Relaxed structures from a DFT study of PtF adsorbed on Si-terminated PtSi(011) (axes b < a < c)

They can include metastable forms and reference structures, such as a clean host or a free molecule. Learned potentials proposed many of the starting structures, and made any amorphous part.

A slab (FPt49Si48), relaxed in rev-vdW-DF2 with the first 48 atoms held:
98
Lattice="13.2958 0 0 -5.9615 11.8844 0 0 0 25" pbc="T T F"
Si 6.135 1.099 6
Si 12.101 1.52 6
Si 1.321 4.07 6
Si 7.286 4.491 6
Si -3.494 7.041 6
Si 2.472 7.462 6
Si 4.988 10.012 6
Si -2.342 10.433 6
Pt 3.877 0.831 6.859
Pt 8.06 2.352 6.859
Pt -0.938 3.802 6.859
Pt 3.245 5.323 6.859
Pt 7.544 6.773 6.859
Pt -1.569 8.294 6.859
Pt 2.729 9.744 6.859
Pt 6.912 11.265 6.859
Pt 10.164 0.376 7.21
Pt 1.167 1.826 7.21
Pt 5.35 3.347 7.21
Pt 9.648 4.797 7.21
Pt 0.535 6.318 7.21
Pt 4.834 7.768 7.21
Pt -4.279 9.289 7.21
Pt 0.019 10.739 7.21
Si 7.906 0.108 8.069
Si 10.422 2.658 8.069
Si 3.091 3.079 8.069
Si 5.607 5.629 8.069
Si -1.723 6.051 8.069
Si 0.793 8.601 8.069
Si 6.758 9.022 8.069
Si -4.021 11.572 8.069
Si 4.608 0.151 9.099
Si 7.124 2.701 9.099
Si -0.206 3.122 9.099
Si 2.31 5.672 9.099
Si 8.275 6.093 9.099
Si -2.505 8.643 9.099
Si 3.461 9.065 9.099
Si 5.977 11.615 9.099
Pt 0.567 0.984 9.958
Pt 4.866 2.433 9.958
Pt 9.049 3.955 9.958
Pt 0.051 5.405 9.958
Pt 4.234 6.926 9.958
Pt 8.533 8.376 9.958
Pt -0.58 9.897 9.958
Pt 3.719 11.347 9.958
Pt 2.137 3.425 10.248
Pt 6.949 0.474 10.266
Pt 11.176 1.97 10.266
Pt 6.357 4.926 10.275
Pt -2.675 6.415 10.268
Pt 1.543 7.917 10.264
Pt 5.799 9.381 10.279
Pt -3.271 10.879 10.258
Si 2.857 1.285 11.122
Si 8.946 1.636 11.122
Si -1.971 4.272 11.121
Si 4.105 4.636 11.072
Si 6.523 7.243 11.107
Si -0.688 7.585 11.122
Si 1.697 10.218 11.127
Si 7.796 10.555 11.123
Si -0.439 1.22 12.289
Si 5.558 1.652 12.296
Si 8.063 4.2 12.277
Si 0.703 4.628 12.277
Si 3.216 7.181 12.286
Si 9.218 7.617 12.28
Si -1.569 10.157 12.294
Si 4.388 10.557 12.296
Pt 10.542 0.984 13.046
Pt 1.547 2.421 13.035
Pt 5.745 3.989 12.991
Pt 10.031 5.412 13.045
Pt 0.886 6.95 13.046
Pt -3.888 9.929 13.047
Pt 2.982 4.888 13.125
Pt 5.198 8.358 13.094
Pt 0.409 11.349 13.062
Pt 3.601 0.451 13.236
Pt 7.855 1.904 13.204
Pt -1.236 3.404 13.202
Pt 7.281 6.407 13.187
Pt -1.798 7.865 13.203
Pt 2.432 9.351 13.21
Pt 6.683 10.8 13.202
Si 3.781 2.727 14.13
Si 5.015 6.121 14.108
Si 1.289 0.172 14.156
Si 9.782 3.154 14.167
Si -0.999 5.702 14.157
Si 7.517 8.681 14.175
Si 0.149 9.093 14.179
Si 2.683 11.64 14.18
Pt 4.564 4.365 15.535
F 4.388 4.402 17.467

A slab (FPt49Si48), relaxed in rev-vdW-DF2 with the first 48 atoms held:
98
Lattice="13.2958 0 0 -5.9615 11.8844 0 0 0 25" pbc="T T F"
Si 6.135 1.099 6
Si 12.101 1.52 6
Si 1.321 4.07 6
Si 7.286 4.491 6
Si -3.494 7.041 6
Si 2.472 7.462 6
Si 4.988 10.012 6
Si -2.342 10.433 6
Pt 3.877 0.831 6.859
Pt 8.06 2.352 6.859
Pt -0.938 3.802 6.859
Pt 3.245 5.323 6.859
Pt 7.544 6.773 6.859
Pt -1.569 8.294 6.859
Pt 2.729 9.744 6.859
Pt 6.912 11.265 6.859
Pt 10.164 0.376 7.21
Pt 1.167 1.826 7.21
Pt 5.35 3.347 7.21
Pt 9.648 4.797 7.21
Pt 0.535 6.318 7.21
Pt 4.834 7.768 7.21
Pt -4.279 9.289 7.21
Pt 0.019 10.739 7.21
Si 7.906 0.108 8.069
Si 10.422 2.658 8.069
Si 3.091 3.079 8.069
Si 5.607 5.629 8.069
Si -1.723 6.051 8.069
Si 0.793 8.601 8.069
Si 6.758 9.022 8.069
Si -4.021 11.572 8.069
Si 4.608 0.151 9.099
Si 7.124 2.701 9.099
Si -0.206 3.122 9.099
Si 2.31 5.672 9.099
Si 8.275 6.093 9.099
Si -2.505 8.643 9.099
Si 3.461 9.065 9.099
Si 5.977 11.615 9.099
Pt 0.567 0.984 9.958
Pt 4.866 2.433 9.958
Pt 9.049 3.955 9.958
Pt 0.051 5.405 9.958
Pt 4.234 6.926 9.958
Pt 8.533 8.376 9.958
Pt -0.58 9.897 9.958
Pt 3.719 11.347 9.958
Pt 6.355 4.929 10.246
Pt 6.952 0.468 10.271
Pt 11.175 1.972 10.262
Pt 2.138 3.445 10.265
Pt -2.673 6.414 10.265
Pt 1.547 7.912 10.264
Pt 5.803 9.386 10.283
Pt -3.275 10.887 10.279
Si 2.853 1.305 11.118
Si 8.944 1.639 11.12
Si -1.962 4.269 11.129
Si 4.129 4.61 11.12
Si 6.517 7.239 11.098
Si -0.684 7.581 11.122
Si 1.701 10.21 11.12
Si 7.779 10.571 11.133
Si -0.424 1.236 12.287
Si 5.549 1.618 12.277
Si 8.045 4.182 12.289
Si 0.733 4.607 12.284
Si 3.247 7.161 12.284
Si 9.181 7.54 12.312
Si -1.551 10.121 12.268
Si 4.384 10.569 12.272
Pt 10.545 0.986 13.046
Pt 1.569 2.419 13.048
Pt 5.706 3.904 13.029
Pt 10.058 5.37 13.014
Pt 0.942 6.912 13.046
Pt -3.864 9.897 12.957
Pt 7.165 6.315 13.14
Pt 5.197 8.387 13.107
Pt 0.414 11.319 13.055
Pt 3.603 0.424 13.191
Pt 7.846 1.887 13.204
Pt -1.207 3.395 13.211
Pt 3.031 4.866 13.207
Pt -1.727 7.821 13.25
Pt 2.454 9.343 13.197
Pt 6.678 10.85 13.24
Si 1.325 0.149 14.129
Si 9.79 3.143 14.149
Si 3.827 2.706 14.173
Si -0.931 5.668 14.211
Si 4.95 6.095 14.158
Si 0.191 9.074 14.166
Si 2.694 11.634 14.193
Si 7.288 8.774 14.267
Pt 9.257 7.851 14.809
F 9.4 6.779 16.448

A slab (FPt49Si48), relaxed in rev-vdW-DF2 with the first 48 atoms held:
98
Lattice="13.2958 0 0 -5.9615 11.8844 0 0 0 25" pbc="T T F"
Si 6.135 1.099 6
Si 12.101 1.52 6
Si 1.321 4.07 6
Si 7.286 4.491 6
Si -3.494 7.041 6
Si 2.472 7.462 6
Si 4.988 10.012 6
Si -2.342 10.433 6
Pt 3.877 0.831 6.859
Pt 8.06 2.352 6.859
Pt -0.938 3.802 6.859
Pt 3.245 5.323 6.859
Pt 7.544 6.773 6.859
Pt -1.569 8.294 6.859
Pt 2.729 9.744 6.859
Pt 6.912 11.265 6.859
Pt 10.164 0.376 7.21
Pt 1.167 1.826 7.21
Pt 5.35 3.347 7.21
Pt 9.648 4.797 7.21
Pt 0.535 6.318 7.21
Pt 4.834 7.768 7.21
Pt -4.279 9.289 7.21
Pt 0.019 10.739 7.21
Si 7.906 0.108 8.069
Si 10.422 2.658 8.069
Si 3.091 3.079 8.069
Si 5.607 5.629 8.069
Si -1.723 6.051 8.069
Si 0.793 8.601 8.069
Si 6.758 9.022 8.069
Si -4.021 11.572 8.069
Si 4.608 0.151 9.099
Si 7.124 2.701 9.099
Si -0.206 3.122 9.099
Si 2.31 5.672 9.099
Si 8.275 6.093 9.099
Si -2.505 8.643 9.099
Si 3.461 9.065 9.099
Si 5.977 11.615 9.099
Pt 0.567 0.984 9.958
Pt 4.866 2.433 9.958
Pt 9.049 3.955 9.958
Pt 0.051 5.405 9.958
Pt 4.234 6.926 9.958
Pt 8.533 8.376 9.958
Pt -0.58 9.897 9.958
Pt 3.719 11.347 9.958
Pt -3.277 10.875 10.248
Pt 6.95 0.476 10.257
Pt 11.176 1.97 10.258
Pt 2.123 3.418 10.252
Pt 6.375 4.939 10.27
Pt -2.679 6.412 10.27
Pt 1.544 7.917 10.259
Pt 5.802 9.38 10.284
Si 4.116 4.619 11.048
Si 2.845 1.298 11.134
Si 8.945 1.636 11.114
Si -1.977 4.267 11.123
Si 6.518 7.245 11.131
Si -0.69 7.579 11.116
Si 1.702 10.22 11.115
Si 7.794 10.553 11.129
Si -0.382 1.235 12.318
Si 5.495 1.638 12.334
Si 8.035 4.197 12.279
Si 0.699 4.593 12.257
Si 3.23 7.214 12.257
Si 9.188 7.567 12.28
Si -1.577 10.114 12.276
Si 4.41 10.553 12.299
Pt 10.553 0.987 13.038
Pt 5.681 3.938 13.011
Pt 10.023 5.386 13.048
Pt 0.874 6.939 13.018
Pt -3.917 9.854 13.04
Pt 0.417 11.33 13.036
Pt 3.604 0.35 13.134
Pt 2.958 4.955 13.052
Pt 5.203 8.351 13.13
Pt 7.833 1.906 13.184
Pt 1.653 2.41 13.164
Pt -1.208 3.383 13.192
Pt 7.243 6.37 13.22
Pt -1.807 7.835 13.201
Pt 2.442 9.351 13.199
Pt 6.701 10.813 13.22
Si 1.36 0.158 14.12
Si 9.786 3.136 14.146
Si -0.996 5.681 14.15
Si 0.147 9.083 14.143
Si 5.004 6.066 14.151
Si 7.5 8.655 14.185
Si 2.673 11.645 14.159
Si 3.822 3.081 14.421
F 4.215 2.056 15.626
Pt 3.676 5.104 15.707
